Relaxed structures from a DFT study of an ordered monolayer of the carboxylic acid C9H18O2 (R-COOH → RCOO* + H*, R = octyl, H* on a surface anion) on bare Cu2O(111)

They can include metastable forms, forms that only their symmetry keeps from distorting, and reference structures, such as a clean host or a free molecule. Many lattices were held, and may come from another functional. Learned potentials proposed many of the starting structures, and made any amorphous part.

A slab (27 C, 32 Cu, 54 H and 22 O atoms), relaxed in rev-vdW-DF2 with the first 24 atoms held:
135
Lattice="0 10.3618 0 -5.9824 0 0 0 0 42" pbc="T T F"
O -2.482 1.739 1
O -5.474 6.92 1
Cu -1.04 2.603 1.627
Cu -4.031 7.784 1.627
Cu -2.604 0.077 1.687
Cu -3.858 2.662 1.716
Cu -5.595 5.258 1.687
Cu -0.867 7.843 1.716
O -5.477 3.472 2.111
O -2.486 8.653 2.111
Cu -2.011 4.684 2.224
Cu -5.002 9.865 2.224
O -0.15 0.395 3.472
O -3.141 5.576 3.472
Cu -5.933 3.676 3.914
Cu -2.941 8.857 3.914
Cu -4.649 1.229 4.211
Cu -1.657 1.218 4.158
Cu -4.649 6.399 4.158
Cu -1.658 6.41 4.211
Cu -3.211 3.872 4.253
Cu -0.219 9.053 4.253
O -3.14 2.11 4.836
O -0.149 7.291 4.836
O -0.238 3.845 5.784
O -3.223 9 5.782
Cu -4.701 9.875 6.528
Cu -1.737 9.863 6.54
Cu -0.225 2.139 6.563
Cu -4.731 4.675 6.572
Cu -1.725 4.689 6.557
Cu -3.22 7.289 6.557
Cu -3.181 2.068 6.676
Cu -0.187 7.244 6.663
O -0.225 0.384 7.22
O -3.228 5.551 7.279
O -3.22 2.045 8.517
O -0.243 7.252 8.495
Cu -1.8 8.19 8.86
Cu -4.771 2.928 8.986
Cu -0.235 5.495 9.037
Cu -4.686 8.136 8.982
Cu -0.247 0.267 9.075
Cu -1.693 2.925 9.061
Cu -3.179 5.783 9.132
Cu -3.195 0.31 9.164
O -0.229 3.804 9.818
O -3.234 8.931 9.828
H -0.139 3.756 10.848
H -3.097 8.517 10.799
O -0.158 10.343 10.912
O -3.055 5.716 10.98
O -2.016 1.132 11.46
C -1.027 0.399 11.763
O -4.104 2.491 11.759
H -3.259 1.94 11.972
C -2.826 6.486 11.985
O -2.81 7.753 11.992
O -5.888 3.649 12.36
C -4.866 3.014 12.693
H -2.449 4.681 13.047
H -5.456 8.62 13.055
H -4.648 10.178 13.096
C -0.832 10.309 13.195
C -2.581 5.747 13.288
H -1.683 9.636 13.414
H -0.475 6.2 13.486
C -5.494 9.615 13.532
H -0.976 0.835 13.836
H -3.506 5.848 13.891
H -2.4 2.677 14.136
C -1.388 6.242 14.11
C -4.561 2.868 14.165
H -3.265 1.137 14.267
H -1.539 7.297 14.395
C -3.274 2.186 14.606
H -5.433 2.343 14.597
H -4.613 3.891 14.578
H -1.077 4.318 15.025
C -5.331 9.497 15.049
H -3.169 9.339 15.082
H -4.002 7.788 15.172
C -1.203 5.368 15.351
H -5.392 0.147 15.497
C -4.043 8.832 15.533
H -0.215 8.944 15.466
H -5.077 5.766 15.657
H -2.136 5.39 15.95
C -3.148 2.243 16.13
C -0.031 5.756 16.25
H -0.998 2.059 16.252
H -1.859 0.519 16.368
H -3.17 3.302 16.455
H -4.042 1.77 16.583
H -0.168 6.791 16.613
C -1.895 1.576 16.688
H -5.72 3.776 17.074
C -3.926 8.866 17.059
H -1.769 8.705 17.176
H -2.617 7.159 17.302
C -5.852 4.812 17.441
H -3.976 9.918 17.401
H -4.811 8.369 17.501
C -2.661 8.218 17.619
H -3.743 5.153 17.797
H -0.812 4.805 18.024
C -1.816 1.654 18.213
H -5.648 1.521 18.38
C -4.691 5.165 18.371
H -1.865 2.714 18.526
H -0.487 10.324 18.464
H -2.712 1.168 18.647
H -4.814 6.202 18.734
C -0.558 1.014 18.797
C -2.573 8.298 19.144
H -4.438 3.187 19.194
H -0.404 8.152 19.309
H -1.248 6.593 19.448
H -2.629 9.356 19.455
C -4.571 4.219 19.565
H -3.462 7.809 19.585
C -1.306 7.661 19.711
H -2.456 4.557 19.982
H -5.525 4.222 20.125
C -0.503 1.072 20.325
H -4.314 1.091 20.542
C -3.424 4.571 20.511
H -5.032 9.827 20.593
H -1.363 0.513 20.741
H -0.636 2.119 20.653
H -1.265 7.738 20.81
C -5.183 0.513 20.899
H -3.553 5.579 20.938
H -3.356 3.857 21.347
H -5.176 0.546 21.999

A slab (27 C, 32 Cu, 54 H and 22 O atoms), relaxed in rev-vdW-DF2 with the first 24 atoms held:
135
Lattice="0 10.3618 0 -5.9824 0 0 0 0 42" pbc="T T F"
O -2.482 1.739 1
O -5.474 6.92 1
Cu -1.04 2.603 1.627
Cu -4.031 7.784 1.627
Cu -2.604 0.077 1.687
Cu -3.858 2.662 1.716
Cu -5.595 5.258 1.687
Cu -0.867 7.843 1.716
O -5.477 3.472 2.111
O -2.486 8.653 2.111
Cu -2.011 4.684 2.224
Cu -5.002 9.865 2.224
O -0.15 0.395 3.472
O -3.141 5.576 3.472
Cu -5.933 3.676 3.914
Cu -2.941 8.857 3.914
Cu -4.649 1.229 4.211
Cu -1.657 1.218 4.158
Cu -4.649 6.399 4.158
Cu -1.658 6.41 4.211
Cu -3.211 3.872 4.253
Cu -0.219 9.053 4.253
O -3.14 2.11 4.836
O -0.149 7.291 4.836
O -0.221 3.827 5.789
O -3.245 9.007 5.783
Cu -1.751 9.866 6.545
Cu -0.223 2.13 6.593
Cu -4.718 4.677 6.574
Cu -1.698 4.693 6.551
Cu -3.226 7.292 6.566
Cu -4.722 9.87 6.564
Cu -3.17 2.129 6.666
Cu -0.189 7.222 6.664
O -0.247 0.381 7.278
O -3.203 5.545 7.271
O -3.226 2.165 8.5
O -0.252 7.195 8.488
Cu -4.793 3.098 8.849
Cu -1.819 8.107 8.827
Cu -3.214 0.355 8.87
Cu -0.416 0.184 9.133
Cu -1.681 2.947 9.108
Cu -3.229 5.592 9.139
Cu -4.729 8.102 9.107
Cu -0.194 5.504 9.266
O -3.216 9.039 9.69
O -0.223 3.741 9.948
H -2.81 9.131 10.649
H -5.92 3.514 10.882
O -0.232 0.055 11.008
O -3.226 5.617 11.01
O -5.237 6.655 11.106
H -4.837 0.735 11.399
O -3.885 1.054 11.628
C -4.236 6.119 11.658
O -1.922 9.143 11.837
C -0.764 9.608 11.901
H -1.738 2.134 12.129
C -3.873 2.303 12.084
O -4.899 3.005 12.145
H -2.392 3.808 12.215
C -2.526 2.77 12.565
H -4.834 9.082 12.672
C -5.852 9.244 13.064
C -4.174 6.015 13.169
H -2.034 6.283 13.345
H -4.175 4.941 13.418
H -2.95 7.771 13.521
H -0.236 8.288 13.464
H -5.107 6.439 13.575
H -5.595 0.93 13.78
C -2.956 6.702 13.791
C -2.442 2.723 14.105
H -0.289 2.954 14.161
C -5.794 10.287 14.192
H -1.177 4.462 14.322
H -2.475 1.669 14.441
H -3.333 3.218 14.534
C -1.178 3.401 14.637
H -3.734 9.868 14.653
H -0.794 10.343 14.698
C -4.7 9.913 15.194
C -2.929 6.552 15.311
H -0.806 6.905 15.508
H -2.902 5.481 15.584
H -4.887 8.888 15.567
H -3.874 6.943 15.738
H -1.8 8.354 15.704
H -4.441 1.536 16.017
C -1.749 7.277 15.956
C -1.05 3.312 16.157
H -4.891 3.633 16.215
C -4.568 0.501 16.383
H -5.841 5.102 16.42
H -1.016 2.248 16.46
H -1.958 3.733 16.632
H -2.461 0.142 16.692
C -5.8 4.034 16.705
H -5.506 0.494 16.971
C -3.393 0.136 17.291
C -1.685 7.112 17.473
H -5.54 7.458 17.644
H -3.519 9.457 17.644
H -1.647 6.035 17.724
H -2.623 7.489 17.924
H -0.544 8.906 17.873
H -3.118 2.103 18.149
C -0.494 7.826 18.109
C -5.649 3.911 18.221
H -3.515 4.246 18.275
C -3.214 1.058 18.497
H -5.597 2.841 18.498
H -4.474 5.705 18.497
H -1.091 0.739 18.709
H -0.578 4.305 18.714
C -4.422 4.637 18.774
H -4.124 1.025 19.127
C -1.996 0.693 19.346
C -0.412 7.638 19.624
H -2.088 10.003 19.67
H -4.244 7.946 19.827
H -0.38 6.558 19.853
H -1.342 8.015 20.089
H -5.213 9.422 20.053
C -5.186 8.336 20.249
H -1.691 2.644 20.279
C -4.274 4.498 20.288
C -1.802 1.587 20.569
H -4.196 3.439 20.581
H -3.375 5.016 20.659
H -5.146 4.921 20.814
H -0.903 1.301 21.138
H -2.665 1.517 21.252
H -5.148 8.191 21.339

A slab (27 C, 32 Cu, 54 H and 22 O atoms), relaxed in rev-vdW-DF2 with the first 24 atoms held:
135
Lattice="0 10.3618 0 -5.9824 0 0 0 0 42" pbc="T T F"
O -2.482 1.739 1
O -5.474 6.92 1
Cu -1.04 2.603 1.627
Cu -4.031 7.784 1.627
Cu -2.604 0.077 1.687
Cu -3.858 2.662 1.716
Cu -5.595 5.258 1.687
Cu -0.867 7.843 1.716
O -5.477 3.472 2.111
O -2.486 8.653 2.111
Cu -2.011 4.684 2.224
Cu -5.002 9.865 2.224
O -0.15 0.395 3.472
O -3.141 5.576 3.472
Cu -5.933 3.676 3.914
Cu -2.941 8.857 3.914
Cu -4.649 1.229 4.211
Cu -1.657 1.218 4.158
Cu -4.649 6.399 4.158
Cu -1.658 6.41 4.211
Cu -3.211 3.872 4.253
Cu -0.219 9.053 4.253
O -3.14 2.11 4.836
O -0.149 7.291 4.836
O -0.241 3.829 5.782
O -3.226 8.996 5.786
Cu -4.727 4.695 6.532
Cu -1.723 4.696 6.545
Cu -4.709 9.872 6.521
Cu -0.238 2.113 6.556
Cu -3.214 7.305 6.592
Cu -1.742 9.844 6.56
Cu -3.192 2.027 6.671
Cu -0.167 7.38 6.665
O -0.233 0.362 7.238
O -3.224 5.563 7.279
O -3.263 1.979 8.505
O -0.211 7.442 8.499
Cu -0.224 5.59 8.669
Cu -4.795 2.936 8.87
Cu -0.147 0.342 9.099
Cu -1.759 2.902 9.084
Cu -3.382 5.322 9.125
Cu -1.755 8.297 9.062
Cu -3.214 0.291 9.238
Cu -4.676 8.204 9.204
O -0.256 3.919 9.557
O -3.213 8.973 10.066
H -0.073 4.247 10.498
O -5.869 0.448 10.948
O -3.317 5.138 10.987
H -3.031 8.944 11.061
O -1.728 1.753 11.18
O -1.268 7.231 11.492
C -0.662 1.25 11.62
O -5.491 5.245 11.643
H -0.542 6.53 11.59
C -4.227 5.235 11.874
C -1.383 8.03 12.558
O -2.318 8.84 12.61
H -4.033 1.621 12.837
C -0.222 1.6 13.031
H -0.346 2.695 13.128
H -5.358 8.237 13.105
H -1.666 4.977 13.187
C -3.796 5.405 13.313
H -4.684 0.088 13.398
C -4.808 1.181 13.493
H -3.661 6.496 13.456
C -0.302 7.861 13.587
H -0.988 1.161 13.697
H -2.653 3.596 13.667
H -0.145 6.774 13.703
C -2.539 4.687 13.797
H -4.651 5.118 13.947
H -0.512 9.597 14.881
H -2.433 1.533 15.034
C -4.595 1.61 14.95
H -4.647 2.716 15.015
C -0.461 8.499 14.962
C -2.334 5.045 15.271
H -4.316 8.386 15.305
H -0.183 4.803 15.388
H -2.321 6.149 15.37
H -1.409 8.173 15.429
H -3.224 0.033 15.525
C -3.296 1.135 15.6
H -5.446 1.242 15.559
H -3.224 4.714 15.844
H -5.209 6.959 15.834
C -5.247 8.066 15.816
H -1.094 3.377 15.896
C -1.086 4.482 15.944
C -3.18 1.566 17.064
H -3.215 2.672 17.122
H -1.024 1.405 17.216
C -5.218 8.572 17.255
H -5.234 9.677 17.269
C -0.981 4.941 17.399
H -1.011 6.048 17.433
H -3.075 8.389 17.442
H -4.071 1.212 17.619
H -4.812 4.804 17.588
H -1.893 10.32 17.737
C -1.921 1.064 17.772
H -0.15 8.242 17.787
H -1.882 4.602 17.947
H -3.965 6.952 17.951
C -3.979 8.059 17.992
H -5.672 3.343 18.083
C -5.714 4.448 18.126
C -1.816 1.532 19.226
H -1.849 2.636 19.252
H -5.629 1.382 19.399
C -3.87 8.51 19.447
H -3.905 9.615 19.495
C -5.645 4.907 19.583
H -5.703 6.012 19.616
H -1.719 8.382 19.56
H -2.709 1.191 19.783
H -3.476 4.789 19.775
C -0.551 1.038 19.928
H -4.753 8.154 20.014
H -0.515 10.299 19.959
H -0.556 4.54 20.124
H -2.553 6.91 20.063
C -2.595 8.013 20.128
H -4.331 3.333 20.33
C -4.38 4.434 20.298
H -0.489 1.405 20.966
H -4.332 4.804 21.334
C -2.483 8.448 21.588
H -2.508 9.546 21.679
H -1.545 8.095 22.046
H -3.319 8.047 22.184

A slab (32 Cu and 16 O atoms), relaxed in rev-vdW-DF2 with the first 24 atoms held:
48
Lattice="0 10.3618 0 -5.9824 0 0 0 0 42" pbc="T T F"
O -2.482 1.739 1
O -5.474 6.92 1
Cu -1.04 2.603 1.627
Cu -4.031 7.784 1.627
Cu -2.604 0.077 1.687
Cu -3.858 2.662 1.716
Cu -5.595 5.258 1.687
Cu -0.867 7.843 1.716
O -5.477 3.472 2.111
O -2.486 8.653 2.111
Cu -2.011 4.684 2.224
Cu -5.002 9.865 2.224
O -0.15 0.395 3.472
O -3.141 5.576 3.472
Cu -5.933 3.676 3.914
Cu -2.941 8.857 3.914
Cu -4.649 1.229 4.211
Cu -1.657 1.218 4.158
Cu -4.649 6.399 4.158
Cu -1.658 6.41 4.211
Cu -3.211 3.872 4.253
Cu -0.219 9.053 4.253
O -3.14 2.11 4.836
O -0.149 7.291 4.836
O -0.342 3.859 5.746
O -3.14 9.018 5.777
Cu -0.209 2.101 6.375
Cu -3.242 7.255 6.398
Cu -4.859 4.731 6.503
Cu -1.845 4.704 6.461
Cu -4.599 9.914 6.507
Cu -1.626 9.876 6.459
Cu -3.353 2.22 6.692
Cu -0.081 7.426 6.697
O -0.134 0.389 7.162
O -3.341 5.546 7.192
O -3.642 2.4 8.545
O -5.944 7.599 8.565
Cu -0.879 1.236 8.699
Cu -2.758 6.451 8.771
Cu -5.252 3.224 9.012
Cu -0.345 5.837 9.036
Cu -3.259 0.65 9.056
Cu -2.103 3.313 9.078
Cu -4.342 8.418 9.059
Cu -1.5 8.518 9.098
O -0.647 4.185 9.732
O -2.958 9.37 9.776

A slab (9 C, 16 Cu, 18 H and 10 O atoms), relaxed in rev-vdW-DF2 with the first 12 atoms held:
53
Lattice="2.9912 -5.1809 0 2.9912 5.1809 0 0 0 42" pbc="T T F"
O 3.5 1.739 1
Cu 1.951 -2.578 1.627
Cu 3.378 0.077 1.687
Cu 2.124 2.662 1.716
O 3.496 -1.709 2.111
Cu 0.98 -0.497 2.224
O 2.842 -4.786 3.472
Cu 3.041 -1.505 3.914
Cu 1.334 1.229 4.211
Cu 4.325 1.218 4.158
Cu 2.772 3.872 4.253
O 2.842 2.11 4.836
O 2.765 -1.352 5.781
Cu 1.289 -0.482 6.541
Cu 4.263 -0.492 6.525
Cu 2.781 -3.06 6.558
Cu 2.825 2.108 6.674
O 2.774 -4.801 7.252
O 2.797 2.12 8.516
Cu 4.207 -2.187 8.908
Cu 2.764 0.317 8.923
Cu 1.333 -2.178 9.079
Cu 5.548 0.257 9.103
O 2.811 -1.326 9.783
H 3.324 -1.058 10.935
O 5.558 0.269 10.967
O 3.801 -0.813 11.954
C 4.915 -0.154 11.973
H 1.294 -1.087 12.763
H 3.031 -4.103 13.295
C 5.537 0.089 13.322
C 0.617 -0.987 13.629
H 3.109 3.215 13.767
H 4.757 0.092 14.099
H 3.132 -1.866 14.375
H 1.948 0.336 14.687
C 1.434 -0.628 14.87
C 2.472 -1.686 15.245
H 1.961 -2.648 15.45
H 0.755 -0.455 15.727
H 2.033 2.656 15.974
H 3.815 -0.321 16.252
C 3.314 -1.289 16.457
C 4.366 -2.328 16.843
H 3.867 -3.291 17.068
H 2.649 -1.102 17.323
H 3.961 2.024 17.57
H 2.726 4.233 17.816
C 2.231 3.269 18.041
C 3.282 2.224 18.416
H 2.808 1.266 18.689
H 4.563 -1.719 18.908
H 3.896 2.55 19.27

A slab (9 C, 16 Cu, 18 H and 10 O atoms), relaxed in rev-vdW-DF2 with the first 12 atoms held:
53
Lattice="2.9912 -5.1809 0 2.9912 5.1809 0 0 0 42" pbc="T T F"
O 3.5 1.739 1
Cu 1.951 -2.578 1.627
Cu 3.378 0.077 1.687
Cu 2.124 2.662 1.716
O 3.496 -1.709 2.111
Cu 0.98 -0.497 2.224
O 2.842 -4.786 3.472
Cu 3.041 -1.505 3.914
Cu 1.334 1.229 4.211
Cu 4.325 1.218 4.158
Cu 2.772 3.872 4.253
O 2.842 2.11 4.836
O 2.766 -1.358 5.784
Cu 1.286 -0.488 6.543
Cu 4.266 -0.504 6.534
Cu 2.781 -3.065 6.568
Cu 2.847 2.079 6.67
O 5.766 0.374 7.265
O 2.824 2.054 8.509
Cu 4.224 -2.258 8.864
Cu 2.804 0.265 8.929
Cu 1.359 -2.281 9.105
Cu 5.638 0.167 9.123
O 2.836 -1.391 9.771
H 3.28 -1.211 10.78
O 5.855 -0.162 10.937
O 3.979 -1.048 11.892
C 5.221 -0.76 11.881
H 3.045 1.889 12.523
H 1.125 -0.994 12.873
C 3.051 3.991 13.078
C 2.802 2.51 13.408
H 1.723 2.368 13.595
H 2.756 4.614 13.943
H 3.364 -0.085 14.176
H 4.69 2.069 14.378
C 3.608 2.023 14.611
C 3.227 0.602 15.032
H 2.144 0.575 15.268
H 3.452 2.714 15.463
H 3.801 -2.013 15.767
H 5.102 0.142 16.017
C 4.016 0.089 16.236
C 3.65 -1.341 16.635
H 2.567 -1.39 16.868
H 3.855 0.764 17.099
H 1.241 1.189 17.369
H 2.536 3.363 17.595
C 4.446 -1.868 17.829
C 4.068 -3.299 18.212
H 3.002 -3.367 18.489
H 4.291 -1.197 18.694
H 1.67 1.517 19.066

A slab (9 C, 16 Cu, 18 H and 10 O atoms), relaxed in rev-vdW-DF2 with the first 12 atoms held:
53
Lattice="2.9912 -5.1809 0 2.9912 5.1809 0 0 0 42" pbc="T T F"
O 3.5 1.739 1
Cu 1.951 -2.578 1.627
Cu 3.378 0.077 1.687
Cu 2.124 2.662 1.716
O 3.496 -1.709 2.111
Cu 0.98 -0.497 2.224
O 2.842 -4.786 3.472
Cu 3.041 -1.505 3.914
Cu 1.334 1.229 4.211
Cu 4.325 1.218 4.158
Cu 2.772 3.872 4.253
O 2.842 2.11 4.836
O 2.768 -1.348 5.783
Cu 2.77 -3.067 6.547
Cu 4.26 -0.497 6.548
Cu 1.284 -0.492 6.55
Cu 2.772 2.065 6.668
O 5.762 0.374 7.266
O 2.711 2.075 8.506
Cu 1.267 -2.162 8.872
Cu 4.161 -2.192 8.92
Cu 2.672 -4.59 9.125
Cu 2.684 0.327 9.093
O 2.714 -1.392 9.767
H 2.657 -1.878 10.797
O 5.282 0.577 10.944
O 2.468 -2.534 11.893
C 5.093 1.423 11.889
H 2.499 1.971 12.55
H 3.971 -0.092 12.906
C 4.327 0.932 13.099
C 3.165 1.881 13.431
H 3.575 2.891 13.609
H 5.024 0.89 13.957
H 3.631 -2.496 14.2
H 1.853 0.465 14.417
C 2.35 1.43 14.641
C 4.295 -2.714 15.058
H 4.809 -1.759 15.289
H 3.03 1.231 15.492
H 1.739 -1.914 15.791
H 2.966 -4.109 16.049
C 3.459 -3.14 16.264
C 2.4 -2.11 16.658
H 2.894 -1.144 16.883
H 1.135 1.85 17.127
H 2.803 3.885 17.398
H 4.049 1.683 17.633
C 1.551 -2.532 17.858
C 3.489 3.689 18.239
H 0.969 -0.532 18.508
H 2.214 -2.725 18.721
H 2.882 3.361 19.097
